Relaxed structures from a DFT study of a free-standing (01-12) film of 8 cation layers cut from α (corundum, R-3c) Ga2O3; indexed on a 5.0 × 5.0 × 13.4 Å cell, with 1 H2O taken up on each face per 27 Å² cell

They can include metastable forms, forms that only their symmetry keeps from distorting, and reference structures, such as a clean host or a free molecule. Many lattices were held, and may come from another functional. Learned potentials proposed many of the starting structures, and made any amorphous part.

A film (16 Ga, 4 H and 26 O atoms), relaxed in r2SCAN+rVV10:
46
Lattice="4.9907 0 0 0 5.3259 0 0 0 31.2" pbc="T T F"
H 0.853 1.921 6.993
O 1.042 2.572 7.674
H 2.602 2.84 8.335
O 3.258 3.236 8.983
O 4.201 0.55 9.084
Ga 0.026 2.328 9.213
Ga 2.593 5.059 9.541
O 1.538 1.209 10.128
O 1.015 3.884 10.082
Ga 0.017 0.044 10.863
Ga 2.496 2.661 10.947
O 4.241 1.952 11.253
O 3.279 4.549 11.294
O 0.748 0.174 12.659
O 1.721 2.836 12.688
Ga 4.968 2.078 13.01
Ga 2.474 4.734 13.038
O 3.461 0.881 13.786
O 3.99 3.543 13.802
Ga 4.97 5.021 14.547
Ga 2.477 2.349 14.553
O 0.739 1.585 14.882
O 1.717 4.254 14.883
O 3.236 2.507 16.317
O 4.213 5.176 16.318
Ga 2.475 4.411 16.647
Ga 4.973 1.74 16.654
O 1.492 0.554 17.414
O 0.963 3.218 17.398
Ga 2.479 2.027 18.162
Ga 4.976 4.684 18.19
O 4.207 1.261 18.541
O 3.233 3.924 18.512
O 1.678 2.211 19.906
O 0.716 4.808 19.946
Ga 4.942 1.39 20.337
Ga 2.462 4.099 20.252
O 3.421 0.225 21.072
O 3.943 2.876 21.118
Ga 2.366 1.701 21.659
Ga 4.933 4.432 21.988
O 0.758 0.886 22.116
O 1.701 3.525 22.216
H 2.356 3.922 22.864
O 3.916 4.192 23.526
H 4.106 4.843 24.207

A film (16 Ga, 4 H and 26 O atoms), relaxed in r2SCAN+rVV10:
46
Lattice="4.9907 0 0 0 5.3259 0 0 0 31.2" pbc="T T F"
H 1.619 4.573 6.986
O 1.433 5.229 7.663
H 4.862 0.173 8.327
O 4.207 0.57 8.975
O 3.265 3.21 9.076
Ga 2.448 4.988 9.202
Ga 4.873 2.393 9.534
O 1.459 1.219 10.073
O 0.937 3.87 10.119
Ga 2.458 2.705 10.856
Ga 4.968 5.32 10.941
O 3.224 4.611 11.247
O 4.186 1.882 11.286
O 0.75 0.169 12.681
O 1.724 2.832 12.652
Ga 4.988 2.065 13.032
Ga 2.493 4.735 13.004
O 3.472 0.875 13.797
O 4.002 3.539 13.78
Ga 2.491 2.353 14.542
Ga 4.985 5.007 14.548
O 0.754 1.585 14.879
O 1.732 4.242 14.877
O 3.249 2.509 16.314
O 4.227 5.165 16.314
Ga 4.987 1.745 16.644
Ga 2.49 4.397 16.65
O 1.511 0.55 17.394
O 0.982 3.212 17.412
Ga 2.488 2.014 18.19
Ga 4.986 4.686 18.158
O 4.233 1.257 18.51
O 3.261 3.916 18.541
O 1.76 2.139 19.947
O 0.798 4.87 19.902
Ga 0.016 1.427 20.252
Ga 2.526 4.053 20.332
O 3.537 0.203 21.112
O 4.048 2.87 21.09
Ga 0.11 4.36 21.656
Ga 2.538 1.789 21.998
O 1.722 3.559 22.103
O 0.794 0.856 22.239
H 0.117 1.25 22.87
O 3.593 1.654 23.527
H 3.225 1.092 24.214

A film (16 Ga, 4 H and 26 O atoms), relaxed in r2SCAN+rVV10:
46
Lattice="4.9907 0 0 0 5.3259 0 0 0 31.2" pbc="T T F"
H 0.735 2.952 6.978
O 1.105 2.412 7.681
H 2.612 2.826 8.337
O 3.289 3.223 8.967
O 4.215 0.522 9.101
Ga 0.043 2.29 9.207
Ga 2.603 5.046 9.547
O 1.551 1.209 10.118
O 1.04 3.877 10.091
Ga 0.029 0.027 10.871
Ga 2.511 2.654 10.953
O 4.254 1.942 11.257
O 3.292 4.538 11.302
O 0.764 0.166 12.663
O 1.736 2.826 12.694
Ga 4.983 2.07 13.012
Ga 2.49 4.723 13.046
O 3.476 0.873 13.792
O 4.005 3.535 13.807
Ga 4.988 5.014 14.549
Ga 2.493 2.342 14.561
O 0.753 1.58 14.884
O 1.731 4.245 14.892
O 3.249 2.508 16.327
O 4.227 5.168 16.318
Ga 4.989 1.746 16.649
Ga 2.493 4.4 16.661
O 1.511 0.553 17.403
O 0.982 3.215 17.418
Ga 2.489 2.017 18.198
Ga 4.986 4.69 18.165
O 4.233 1.261 18.517
O 3.262 3.921 18.548
O 0.799 4.876 19.908
O 1.761 2.145 19.953
Ga 0.017 1.434 20.257
Ga 2.527 4.06 20.339
O 3.537 0.21 21.119
O 4.049 2.878 21.094
Ga 0.111 4.366 21.663
Ga 2.54 1.796 22.004
O 1.723 3.566 22.109
O 0.795 0.864 22.244
H 0.118 1.26 22.874
O 3.598 1.669 23.532
H 3.232 1.11 24.222
